Relaxed point defects in OsNi2 (Immm)

Each is one defect in a periodic cell, named by the atoms that it adds and removes. Nearby atoms may have rearranged, and its site needn't be the most stable one. Unless it was free, the lattice is the bulk crystal's, which may come from another functional.

One Ni vacancy (Ni47Os24, net moment 21.2 μB), relaxed in r2SCAN:
71
Lattice="0 -7.2716 -7.5689 0 7.2716 -7.5689 7.6701 7.2716 0" pbc="T T T"
Os 0 0 -15.104
Ni 1.267 1.806 -13.873
Ni 6.403 5.465 -13.873
Ni 2.52 0 -12.604
Ni 2.555 3.629 -12.609
Ni 5.115 3.642 -12.609
Ni 5.15 7.272 -12.604
Os 1.234 -1.785 -11.368
Os 1.234 1.785 -11.368
Os 3.837 1.814 -11.36
Os 3.833 5.457 -11.36
Os 6.436 5.486 -11.368
Os 6.436 9.057 -11.368
Ni 0 -3.651 -10.098
Ni 0 0 -10.102
Ni 2.551 0 -10.114
Ni 2.545 3.616 -10.122
Ni 0 3.651 -10.098
Ni 5.125 3.656 -10.122
Ni 5.119 7.272 -10.114
Ni 1.278 -1.815 -8.82
Ni 3.836 -1.822 -8.825
Ni 1.278 1.815 -8.82
Ni 3.836 1.822 -8.825
Ni 6.386 1.824 -8.815
Ni 1.284 5.447 -8.815
Ni 3.834 5.45 -8.825
Ni 6.392 5.456 -8.82
Ni 3.834 9.093 -8.825
Ni 6.392 9.087 -8.82
Os 0 -3.637 -7.568
Os 2.559 -3.634 -7.572
Os 0 0 -7.567
Os 2.56 0 -7.576
Os 5.126 0 -7.553
Os 0 3.637 -7.568
Os 2.559 3.634 -7.572
Os 5.111 3.638 -7.572
Os 2.544 7.272 -7.553
Os 5.11 7.272 -7.576
Os 5.111 10.905 -7.572
Ni 1.281 -1.817 -6.317
Ni 3.841 -1.814 -6.316
Ni 1.281 1.817 -6.317
Ni 3.841 1.814 -6.316
Ni 6.403 1.806 -6.304
Ni 1.267 5.465 -6.304
Ni 3.829 5.458 -6.316
Ni 6.389 5.455 -6.317
Ni 3.829 9.085 -6.316
Ni 6.389 9.088 -6.317
Ni 0 -3.637 -5.037
Ni 0 0 -5.035
Ni 2.557 0 -5.042
Ni 0 3.637 -5.037
Ni 2.555 3.642 -5.04
Ni 5.115 3.629 -5.04
Ni 5.113 7.272 -5.042
Os 1.278 -1.813 -3.783
Os 1.278 1.813 -3.783
Os 3.833 1.814 -3.791
Os 3.837 5.457 -3.791
Os 6.392 5.458 -3.783
Os 6.392 9.085 -3.783
Ni 5.125 3.616 -2.553
Ni 2.545 3.656 -2.553
Ni 0 0 -2.498
Ni 2.56 0 -2.525
Ni 5.11 7.272 -2.525
Ni 1.284 1.824 -1.246
Ni 6.386 5.447 -1.246

One Os vacancy (Ni48Os23, net moment 14.3 μB), relaxed in r2SCAN:
71
Lattice="0 -7.2716 -7.5689 0 7.2716 -7.5689 7.6701 7.2716 0" pbc="T T T"
Ni 1.272 1.795 -13.905
Ni 6.398 5.477 -13.905
Ni 0 0 -12.605
Ni 2.534 0 -12.626
Ni 2.552 3.638 -12.602
Ni 5.118 3.634 -12.602
Ni 5.136 7.272 -12.626
Os 1.273 -1.808 -11.372
Os 1.273 1.808 -11.372
Os 3.835 1.819 -11.353
Os 3.835 5.453 -11.353
Os 6.397 5.463 -11.372
Os 6.397 9.08 -11.372
Ni 0 -3.633 -10.1
Ni 0 0 -10.092
Ni 2.564 0 -10.107
Ni 0 3.633 -10.1
Ni 2.552 3.634 -10.105
Ni 5.118 3.638 -10.105
Ni 5.106 7.272 -10.107
Ni 1.281 -1.811 -8.814
Ni 3.845 -1.83 -8.827
Ni 1.281 1.811 -8.814
Ni 3.845 1.83 -8.827
Ni 6.398 1.795 -8.802
Ni 3.825 5.442 -8.827
Ni 1.272 5.477 -8.802
Ni 6.389 5.461 -8.814
Ni 3.825 9.101 -8.827
Ni 6.389 9.082 -8.814
Os 0 -3.678 -7.569
Os 2.551 -3.643 -7.569
Os 0 0 -7.569
Os 2.633 0 -7.569
Os 5.146 0 -7.569
Os 2.551 3.643 -7.569
Os 5.119 3.628 -7.569
Os 0 3.678 -7.569
Os 2.524 7.272 -7.569
Os 5.037 7.272 -7.569
Os 5.119 10.915 -7.569
Ni 1.281 -1.811 -6.324
Ni 3.845 -1.83 -6.311
Ni 1.281 1.811 -6.324
Ni 3.845 1.83 -6.311
Ni 6.398 1.795 -6.336
Ni 3.825 5.442 -6.311
Ni 1.272 5.477 -6.336
Ni 6.389 5.461 -6.324
Ni 3.825 9.101 -6.311
Ni 6.389 9.082 -6.324
Ni 0 -3.633 -5.038
Ni 0 0 -5.046
Ni 2.564 0 -5.03
Ni 0 3.633 -5.038
Ni 2.552 3.634 -5.033
Ni 5.118 3.638 -5.033
Ni 5.106 7.272 -5.03
Os 1.273 -1.808 -3.766
Os 1.273 1.808 -3.766
Os 3.835 1.819 -3.784
Os 3.835 5.453 -3.784
Os 6.397 5.463 -3.766
Os 6.397 9.08 -3.766
Ni 0 0 -2.532
Ni 2.534 0 -2.512
Ni 2.552 3.638 -2.536
Ni 5.118 3.634 -2.536
Ni 5.136 7.272 -2.512
Ni 1.272 1.795 -1.233
Ni 6.398 5.477 -1.233
